Relaxed structures: Pca21 PtGeSe(100) on P4mm PbTiO3(210)

2 cells of PtGeSe(100) on 2 of PbTiO3(210), with [011] along [001]; the film is strained by +1.9% and −3.5% in the plane and +0.7% along its normal. The learned potential PET-MAD placed the film on the substrate, for up to three pairs of terminations. DFT then relaxed up to 6 Å on each side of the interface, with the rest of the substrate held and the rest of the film rigid, and the same atoms of each slab alone.

The interface (32 Ge, 66 O, 22 Pb, 32 Pt, 32 Se and 22 Ti atoms), relaxed in r2SCAN+rVV10:
206
Lattice="8.2659 0 0 0 8.7102 0 0 0 57.6" pbc="T T F"
O 2.487 1.316 7.189
O 6.62 1.316 7.189
Pb 0.225 5.2 7.596
Pb 4.358 5.2 7.596
O 0.367 2.899 8.236
O 4.5 2.899 8.236
O 2.536 7.063 8.2
O 6.669 7.063 8.2
Pb 3.989 0.124 8.383
Pb 8.121 0.124 8.383
Ti 2.187 2.605 8.355
Ti 6.32 2.605 8.355
O 2.481 4.507 8.702
O 6.614 4.507 8.702
O 0.429 6.029 9.774
O 4.562 6.029 9.774
Ti 2.269 6.264 9.81
Ti 6.402 6.264 9.81
O 2.516 1.748 9.939
O 6.649 1.748 9.939
O 2.512 7.815 10.844
O 6.644 7.815 10.844
Pb 0.052 3.524 10.923
Pb 4.185 3.524 10.923
Ti 2.203 0.833 11.647
Ti 6.336 0.833 11.647
O 2.556 5.167 11.611
O 6.689 5.167 11.611
O 0.447 0.874 11.691
O 4.58 0.874 11.691
O 2.542 2.613 12.512
O 6.676 2.613 12.512
Pb 0.016 6.968 12.512
Pb 4.149 6.968 12.512
O 2.542 0 13.383
O 6.676 0 13.383
O 0.443 4.355 13.383
Ti 2.231 4.355 13.383
O 4.576 4.355 13.383
Ti 6.364 4.355 13.383
Pb 0.016 1.742 14.254
Pb 4.149 1.742 14.254
O 2.542 6.097 14.254
O 6.676 6.097 14.254
O 2.542 3.484 15.125
O 6.676 3.484 15.125
O 0.443 7.839 15.125
Ti 2.231 7.839 15.125
O 4.576 7.839 15.125
Ti 6.364 7.839 15.125
O 2.542 0.871 15.996
O 6.676 0.871 15.996
Pb 0.016 5.226 15.996
Pb 4.149 5.226 15.996
O 0.443 2.613 16.867
Ti 2.231 2.613 16.867
O 4.576 2.613 16.867
Ti 6.364 2.613 16.867
O 2.542 6.968 16.867
O 6.676 6.968 16.867
Pb 0.016 0 17.738
Pb 4.149 0 17.738
O 2.542 4.355 17.738
O 6.676 4.355 17.738
O 2.542 1.742 18.609
O 6.676 1.742 18.609
O 0.443 6.097 18.609
Ti 2.231 6.097 18.609
O 4.576 6.097 18.609
Ti 6.364 6.097 18.609
Pb 0.016 3.484 19.48
Pb 4.149 3.484 19.48
O 2.542 7.839 19.48
O 6.676 7.839 19.48
O 0.443 0.871 20.351
Ti 2.231 0.871 20.351
O 4.576 0.871 20.351
Ti 6.364 0.871 20.351
O 2.542 5.226 20.351
O 6.676 5.226 20.351
O 2.573 2.619 21.19
O 6.678 2.592 21.288
Pb 4.122 6.928 21.267
Pb 0.009 6.964 21.277
O 4.639 4.327 22.048
O 2.571 0.04 22.057
O 6.593 0.024 22.128
Ti 2.221 4.435 22.095
Ti 6.38 4.405 22.136
O 0.436 4.372 22.168
Pb 4.252 1.647 22.641
O 2.483 6.148 22.8
Pb 0.051 1.611 22.892
O 6.604 6.097 23.064
O 2.656 3.491 23.742
O 0.353 7.735 23.712
Ti 2.162 7.798 23.899
Ti 6.254 7.823 23.939
O 4.492 7.854 23.901
O 6.721 3.467 24.04
O 2.217 0.889 24.62
O 6.72 0.851 24.739
Pb 0.136 5.555 24.887
Ti 2.804 2.477 25.184
O 2.185 6.722 25.353
Ti 6.363 2.441 25.467
Pb 4.103 5.571 25.514
O 4.576 2.46 25.764
O 6.439 7.056 25.753
O 1.839 3.603 26.248
Se 6.93 4.069 27.478
Ge 6.067 7.213 27.559
Se 2.819 8.536 27.554
Ge 1.738 3.003 27.961
Pt 7.943 1.929 28.249
Pt 3.969 6.32 28.218
Pt 3.83 1.973 28.512
Pt 8.067 6.36 28.512
Se 5.929 0.695 28.783
Ge 4.923 4.18 28.983
Se 1.885 5.183 29.014
Ge 0.83 8.595 28.96
Se 3.866 7.371 30.642
Ge 2.832 2.057 30.732
Se 7.997 3.007 30.663
Ge 6.96 6.429 30.694
Pt 5.936 4.284 31.276
Pt 1.782 8.628 31.294
Pt 1.861 4.209 31.42
Pt 5.981 8.556 31.37
Se 4.875 2.06 32.044
Ge 8.027 1.024 32.075
Ge 3.917 5.4 32.071
Se 0.722 6.426 32.062
Ge 1.84 3.206 33.643
Ge 5.973 7.561 33.643
Se 6.903 4.25 33.669
Se 2.77 8.605 33.669
Pt 8.062 2.03 34.331
Pt 3.929 6.385 34.331
Pt 3.867 2.1 34.439
Pt 8 6.455 34.439
Se 5.955 0.823 35.109
Ge 4.932 4.24 35.11
Se 1.822 5.178 35.109
Ge 0.799 8.595 35.11
Ge 2.866 2.059 36.699
Se 8.023 3 36.701
Ge 6.999 6.415 36.699
Se 3.89 7.355 36.701
Pt 5.934 4.275 37.368
Pt 1.802 8.63 37.368
Pt 1.865 4.208 37.479
Pt 5.997 8.563 37.479
Se 4.835 2.074 38.139
Se 0.702 6.429 38.139
Ge 8.043 1.026 38.167
Ge 3.91 5.381 38.167
Ge 1.84 3.206 39.724
Ge 5.973 7.561 39.724
Se 6.903 4.25 39.75
Se 2.77 8.605 39.75
Pt 8.062 2.03 40.411
Pt 3.929 6.385 40.411
Pt 3.867 2.1 40.52
Pt 8 6.455 40.52
Se 5.955 0.823 41.19
Ge 4.932 4.24 41.191
Se 1.822 5.178 41.19
Ge 0.799 8.595 41.191
Ge 2.866 2.059 42.779
Se 8.023 3 42.782
Ge 6.999 6.415 42.779
Se 3.89 7.355 42.782
Pt 5.934 4.275 43.449
Pt 1.802 8.63 43.449
Pt 1.865 4.208 43.56
Pt 5.997 8.563 43.56
Ge 8.043 1.026 44.248
Se 4.835 2.074 44.22
Ge 3.91 5.381 44.248
Se 0.702 6.429 44.22
Ge 1.834 3.185 45.801
Se 6.927 4.245 45.836
Ge 5.967 7.54 45.801
Se 2.794 8.6 45.836
Pt 8.047 2.032 46.495
Pt 3.914 6.387 46.495
Pt 3.861 2.1 46.597
Pt 7.994 6.455 46.597
Se 5.935 0.832 47.22
Ge 4.913 4.24 47.201
Se 1.802 5.187 47.22
Ge 0.78 8.596 47.201
Ge 2.881 2.057 48.937
Ge 7.014 6.412 48.937
Se 8.009 3.016 48.978
Se 3.876 7.371 48.978
Pt 5.921 4.21 49.438
Pt 1.788 8.566 49.438
Pt 1.815 4.24 49.496
Pt 5.948 8.595 49.496
Ge 8.016 0.802 50.059
Ge 3.883 5.157 50.059
Se 4.846 2.032 50.392
Se 0.713 6.388 50.392

The strained slab of Pca21 PtGeSe(100) alone (32 Ge, 32 Pt and 32 Se atoms), relaxed in r2SCAN+rVV10:
96
Lattice="8.2659 0 0 0 8.7102 0 0 0 36" pbc="T T F"
Se 6.85 3.99 6.538
Se 2.717 8.345 6.538
Ge 1.755 2.754 6.871
Ge 5.888 7.109 6.871
Pt 7.961 1.857 7.426
Pt 3.828 6.212 7.426
Pt 3.814 1.82 7.526
Pt 7.947 6.175 7.527
Se 5.896 0.605 7.938
Se 1.763 4.96 7.938
Ge 4.9 4.052 8.023
Ge 0.767 8.407 8.023
Ge 2.797 1.897 9.741
Se 7.968 2.847 9.7
Ge 6.93 6.252 9.741
Se 3.835 7.202 9.7
Pt 5.891 4.111 10.337
Pt 1.758 8.466 10.337
Pt 1.834 4.044 10.45
Pt 5.967 8.399 10.45
Ge 8.016 0.863 11.139
Se 4.835 1.903 11.1
Ge 3.883 5.218 11.139
Se 0.702 6.258 11.1
Ge 1.831 3.047 12.698
Se 6.893 4.091 12.725
Ge 5.964 7.402 12.698
Se 2.76 8.446 12.725
Pt 8.053 1.871 13.386
Pt 3.92 6.226 13.386
Pt 3.857 1.941 13.494
Pt 7.99 6.296 13.494
Se 5.946 0.664 14.164
Ge 4.923 4.081 14.165
Se 1.813 5.019 14.164
Ge 0.79 8.436 14.165
Ge 2.856 1.9 15.754
Se 8.013 2.841 15.756
Ge 6.989 6.255 15.754
Se 3.88 7.196 15.756
Pt 5.925 4.116 16.424
Pt 1.792 8.471 16.424
Pt 1.855 4.048 16.535
Pt 5.988 8.404 16.535
Ge 8.033 0.867 17.222
Se 4.826 1.914 17.194
Ge 3.901 5.222 17.222
Se 0.693 6.269 17.194
Ge 1.831 3.047 18.779
Se 6.893 4.091 18.805
Ge 5.964 7.402 18.779
Se 2.76 8.446 18.805
Pt 8.053 1.871 19.467
Pt 3.92 6.226 19.467
Pt 3.857 1.941 19.575
Pt 7.99 6.296 19.575
Se 5.946 0.664 20.245
Ge 4.923 4.081 20.246
Se 1.813 5.019 20.245
Ge 0.79 8.436 20.246
Ge 2.856 1.9 21.835
Se 8.013 2.841 21.837
Ge 6.989 6.255 21.835
Se 3.88 7.196 21.837
Pt 5.925 4.116 22.504
Pt 1.792 8.471 22.504
Pt 1.855 4.048 22.616
Pt 5.988 8.404 22.616
Ge 8.033 0.867 23.303
Se 4.826 1.914 23.275
Ge 3.901 5.222 23.303
Se 0.693 6.269 23.275
Ge 1.825 3.026 24.856
Se 6.918 4.085 24.891
Ge 5.958 7.381 24.856
Se 2.785 8.441 24.891
Pt 8.037 1.873 25.551
Pt 3.904 6.228 25.551
Pt 3.852 1.941 25.652
Pt 7.985 6.296 25.652
Se 5.926 0.673 26.275
Ge 4.904 4.081 26.256
Se 1.793 5.028 26.275
Ge 0.771 8.437 26.256
Ge 2.872 1.898 27.992
Se 8 2.857 28.034
Ge 7.005 6.253 27.992
Se 3.867 7.212 28.034
Pt 5.911 4.051 28.494
Pt 1.778 8.406 28.494
Pt 1.806 4.081 28.552
Pt 5.939 8.436 28.552
Ge 8.006 0.643 29.114
Ge 3.873 4.998 29.114
Se 4.837 1.873 29.448
Se 0.704 6.228 29.448

The interface (32 Ge, 66 O, 22 Pb, 32 Pt, 32 Se and 22 Ti atoms), relaxed in r2SCAN+rVV10:
206
Lattice="8.2659 0 0 0 8.7102 0 0 0 57.6" pbc="T T F"
O 0.549 2.516 7.285
O 4.681 2.516 7.285
Ti 2.258 2.722 7.742
Ti 6.391 2.722 7.742
O 2.388 7.176 7.677
O 6.521 7.176 7.677
Pb 0.102 8.415 8.329
Pb 4.235 8.415 8.329
O 2.443 4.346 8.416
O 6.576 4.346 8.416
Ti 2.212 6.16 9.121
Ti 6.345 6.16 9.121
O 2.506 1.66 9.162
O 6.639 1.66 9.162
O 0.398 6.185 9.321
O 4.53 6.185 9.321
O 2.563 7.834 10.216
O 6.696 7.834 10.216
Pb 0.036 3.622 10.273
Pb 4.169 3.622 10.273
Ti 2.231 0.823 11.019
Ti 6.364 0.823 11.019
O 0.466 0.871 10.978
O 4.599 0.871 10.978
O 2.557 5.187 11.037
O 6.69 5.187 11.037
Pb 0.001 6.95 11.846
Pb 4.134 6.95 11.846
O 2.568 2.607 11.854
O 6.701 2.607 11.854
O 2.542 0 12.756
O 6.676 0 12.756
O 0.443 4.355 12.756
Ti 2.231 4.355 12.756
O 4.576 4.355 12.756
Ti 6.364 4.355 12.756
Pb 0.016 1.742 13.628
Pb 4.149 1.742 13.628
O 2.542 6.097 13.628
O 6.676 6.097 13.628
O 2.542 3.484 14.499
O 6.676 3.484 14.499
O 0.443 7.839 14.499
Ti 2.231 7.839 14.499
O 4.576 7.839 14.499
Ti 6.364 7.839 14.499
O 2.542 0.871 15.37
O 6.676 0.871 15.37
Pb 0.016 5.226 15.37
Pb 4.149 5.226 15.37
O 0.443 2.613 16.241
Ti 2.231 2.613 16.241
O 4.576 2.613 16.241
Ti 6.364 2.613 16.241
O 2.542 6.968 16.241
O 6.676 6.968 16.241
Pb 0.016 0 17.112
Pb 4.149 0 17.112
O 2.542 4.355 17.112
O 6.676 4.355 17.112
O 2.542 1.742 17.983
O 6.676 1.742 17.983
O 0.443 6.097 17.983
Ti 2.231 6.097 17.983
O 4.576 6.097 17.983
Ti 6.364 6.097 17.983
Pb 0.016 3.484 18.854
Pb 4.149 3.484 18.854
O 2.542 7.839 18.854
O 6.676 7.839 18.854
O 0.443 0.871 19.725
Ti 2.231 0.871 19.725
O 4.576 0.871 19.725
Ti 6.364 0.871 19.725
O 2.542 5.226 19.725
O 6.676 5.226 19.725
O 2.528 2.634 20.611
O 6.673 2.62 20.628
Pb 0.031 6.917 20.599
Pb 4.165 6.891 20.592
O 0.426 4.379 21.406
O 2.551 0.078 21.461
O 6.691 0.092 21.488
O 4.597 4.33 21.485
Ti 2.186 4.371 21.488
Ti 6.355 4.386 21.488
Pb 4.241 1.641 22.153
Pb 0.073 1.675 22.237
O 2.476 6.147 22.164
O 6.627 6.143 22.25
Ti 2.252 7.702 23.14
Ti 6.389 7.754 23.203
O 0.427 7.855 23.177
O 4.584 7.944 23.172
O 2.267 3.604 23.328
O 6.752 3.551 23.327
O 2.314 0.879 24.215
O 6.852 0.924 24.24
O 4.482 2.42 24.621
Pb 8.191 5.214 24.639
Ti 6.241 2.604 24.823
Ti 2.478 2.691 24.842
O 2.533 6.955 24.786
O 6.736 6.954 24.838
Pb 4.388 5.403 25.086
Pb 0.284 8.568 25.533
Pb 3.978 8.643 25.635
O 0.726 2.389 25.808
O 6.596 4.02 26.079
O 3.04 3.793 26.191
Se 5.763 1.471 27.536
Se 1.425 5.954 27.496
Ge 0.591 2.695 27.598
Ge 4.72 6.849 27.696
Pt 6.775 3.675 28.23
Pt 2.662 8.075 28.245
Pt 2.583 3.696 28.333
Pt 6.714 7.982 28.444
Se 0.576 0.558 28.858
Ge 3.666 1.483 28.878
Se 4.669 4.842 29.022
Ge 7.808 5.841 28.989
Se 6.765 2.767 30.521
Ge 1.637 3.693 30.571
Se 2.608 7.063 30.611
Ge 5.678 8.004 30.635
Pt 4.661 1.468 31.186
Pt 0.61 1.561 31.293
Pt 0.539 5.806 31.256
Pt 4.717 5.869 31.38
Ge 2.64 0.355 32.01
Se 3.593 3.656 32.02
Ge 6.785 4.732 32.028
Se 7.722 8.04 31.982
Se 5.651 1.497 33.605
Ge 0.589 2.542 33.578
Se 1.518 5.853 33.605
Ge 4.721 6.897 33.578
Pt 6.81 3.718 34.266
Pt 2.677 8.073 34.266
Pt 2.615 3.647 34.374
Pt 6.748 8.002 34.374
Se 0.571 0.569 35.044
Ge 3.681 1.508 35.045
Se 4.704 4.924 35.044
Ge 7.814 5.863 35.045
Se 6.771 2.748 36.636
Ge 1.614 3.688 36.634
Se 2.638 7.103 36.636
Ge 5.747 8.043 36.634
Pt 4.683 1.472 37.304
Pt 0.55 5.827 37.304
Pt 0.613 1.54 37.415
Pt 4.746 5.895 37.415
Ge 2.658 0.367 38.102
Se 3.583 3.674 38.075
Ge 6.791 4.722 38.102
Se 7.716 8.029 38.075
Se 5.651 1.497 39.686
Ge 0.589 2.542 39.659
Se 1.518 5.853 39.686
Ge 4.721 6.897 39.659
Pt 6.81 3.718 40.347
Pt 2.677 8.073 40.347
Pt 2.615 3.647 40.455
Pt 6.748 8.002 40.455
Se 0.571 0.569 41.125
Ge 3.681 1.508 41.126
Se 4.704 4.924 41.125
Ge 7.814 5.863 41.126
Se 6.771 2.748 42.717
Ge 1.614 3.688 42.715
Se 2.638 7.103 42.717
Ge 5.747 8.043 42.715
Pt 4.683 1.472 43.385
Pt 0.55 5.827 43.385
Pt 0.613 1.54 43.496
Pt 4.746 5.895 43.496
Ge 2.658 0.367 44.183
Se 3.583 3.674 44.155
Ge 6.791 4.722 44.183
Se 7.716 8.029 44.155
Ge 0.583 2.563 45.736
Ge 4.716 6.918 45.736
Se 5.676 1.503 45.771
Se 1.543 5.858 45.771
Pt 6.795 3.716 46.431
Pt 2.662 8.071 46.431
Pt 2.61 3.647 46.533
Pt 6.743 8.003 46.533
Ge 3.662 1.507 47.136
Ge 7.795 5.862 47.136
Se 0.551 0.56 47.155
Se 4.684 4.915 47.155
Se 6.758 2.732 48.914
Ge 1.629 3.691 48.872
Se 2.625 7.087 48.914
Ge 5.762 8.046 48.872
Pt 0.564 1.508 49.432
Pt 4.669 1.537 49.374
Pt 0.536 5.892 49.374
Pt 4.697 5.863 49.432
Ge 2.631 0.59 49.994
Ge 6.764 4.945 49.994
Se 3.594 3.715 50.328
Se 7.727 8.07 50.328
